Relaxed crystal structures

K2Ca2(SO4)3 (P212121), relaxed in r2SCAN:
{"group": "P2_12_12_1", "cell": {"a": 10.32, "b": 10.508, "c": 10.104}, "sites": [["K", "4a", 0.8307, 0.8126, 0.8108], ["K", "4a", 0.0237, 0.0635, 0.062], ["Ca", "4a", 0.3027, 0.3396, 0.3217], ["Ca", "4a", 0.6014, 0.5935, 0.574], ["S", "4a", 0.2045, 0.3701, 0.0191], ["O", "4a", 0.3007, 0.2675, 1.0404], ["O", "4a", 0.0806, 0.3167, 0.9698], ["O", "4a", 0.2561, 0.461, 0.9207], ["O", "4a", 0.1803, 0.4334, 0.1481], ["S", "4a", -0.0016, 0.2171, 0.3699], ["O", "4a", 0.927, 0.2727, 0.2563], ["O", "4a", 0.0697, 0.1031, 0.3232], ["O", "4a", 0.9051, 0.1832, 0.4741], ["O", "4a", 0.0936, 0.3107, 0.4213], ["S", "4a", 0.3926, 0.0038, 0.2555], ["O", "4a", 0.3093, 0.9304, 0.3469], ["O", "4a", 0.3458, -0.0155, 0.1188], ["O", "4a", 0.5271, 0.9547, 0.2693], ["O", "4a", 0.3933, 0.1393, 0.293]]}

K2Ca(HF2)4 (P4/nnc), relaxed in r2SCAN:
{"group": "P4/nnc", "origin": 1, "cell": {"a": 5.638, "c": 11.665}, "sites": [["Ca", "2a", 0, 0, 0], ["K", "4e", 0, 0, 0.2958], ["H", "8g", 0.5, 0, 0.1139], ["F", "16k", 0.1039, 0.3271, 0.1163]]}

K2Ca(SO4)2 (R-3m), relaxed in r2SCAN:
{"group": "R-3m", "cell": {"a": 5.382, "c": 20.475}, "sites": [["Ca", "3a", 0, 0, 0], ["K", "6c", 0, 0, 0.199], ["S", "6c", 0, 0, 0.3971], ["O", "6c", 0, 0, 0.3254], ["O", "18h", 0.8495, 0.1505, 0.4214]]}

KCaBiF6 (Cmcm), relaxed in r2SCAN:
{"group": "Cmcm", "cell": {"a": 5.78, "b": 16.799, "c": 5.644}, "sites": [["K", "4c", 0, 0.5853, 0.25], ["Ca", "4c", 0, 0.2499, 0.25], ["Bi", "4c", 0, 0.914, 0.25], ["F", "8e", 0.2199, 0, 0], ["F", "16h", 0.2328, 0.8281, 0.016]]}

K3Sr2Ca2Bi3F20 (Amm2), relaxed in r2SCAN:
{"group": "Amm2", "cell": {"a": 5.814, "b": 5.725, "c": 28.178}, "sites": [["Ca", "2a", 0, 0, -0.0001], ["Ca", "2b", 0.5, 0, 0.5], ["Bi", "2b", 0.5, 0, 0.0973], ["K", "2a", 0, 0, 0.5972], ["Sr", "2a", 0, 0, 0.1993], ["Sr", "2b", 0.5, 0, 0.6995], ["Bi", "2a", 0, 0, 0.8012], ["K", "2b", 0.5, 0, 0.3016], ["Bi", "2a", 0, 0, 0.4028], ["K", "2b", 0.5, 0, 0.9025], ["F", "8f", 0.268, 0.2334, 0.0463], ["F", "8f", 0.2679, 0.2334, 0.1484], ["F", "8f", 0.232, 0.2677, 0.2503], ["F", "8f", 0.2191, 0.2502, 0.352], ["F", "8f", 0.2321, 0.2324, 0.4536]]}

K3Sr2Ca2Bi3F20 (Cmmm), relaxed in r2SCAN:
{"group": "Cmmm", "cell": {"a": 5.736, "b": 28.07, "c": 5.821}, "sites": [["Bi", "2a", 0, 0, 0], ["K", "2c", 0.5, 0, 0.5], ["Ca", "4i", 0, 0.5996, 0], ["Sr", "4j", 0, 0.0998, 0.5], ["Bi", "4j", 0, 0.699, 0.5], ["K", "4i", 0, 0.1996, 0], ["F", "16r", 0.2394, 0.0512, 0.226], ["F", "16r", 0.2738, 0.1482, 0.261], ["F", "8m", 0.25, 0.25, 0.282]]}

K3Sr2Ca2Bi3F20 (Cmm2), relaxed in r2SCAN:
{"group": "Cmm2", "cell": {"a": 5.756, "b": 29.161, "c": 5.725}, "sites": [["Bi", "2a", 0, 0, 0], ["K", "2b", 0, 0.5, 0.4965], ["Ca", "4e", 0, 0.597, -0.0057], ["Sr", "4e", 0, 0.0959, 0.5023], ["Bi", "4e", 0, 0.69, 0.4811], ["K", "4e", 0, 0.1993, -0.0252], ["F", "8f", 0.2402, 0.0499, 0.226], ["F", "8f", 0.2401, 0.0489, 0.7715], ["F", "8f", 0.2651, 0.1439, 0.2603], ["F", "8f", 0.2667, 0.1428, 0.7436], ["F", "4c", 0.25, 0.25, 0.593], ["F", "4e", 0, 0.2781, 0.1424]]}

K3Sr2Ca2Bi3F20 (I41/amd), relaxed in r2SCAN:
{"group": "I4_1/amd", "origin": 1, "cell": {"a": 5.777, "c": 56.122}, "sites": [["Bi", "4a", 0, 0, 0], ["K", "4b", 0, 0, 0.5], ["K", "8e", 0, 0, 0.0997], ["Ca", "8e", 0, 0, 0.2002], ["Sr", "8e", 0, 0, 0.2999], ["Bi", "8e", 0, 0, 0.4005], ["F", "32i", 0.226, 0.2396, 0.0256], ["F", "32i", 0.2607, 0.2748, 0.0741], ["F", "16f", 0.2809, 0.25, 0.125]]}
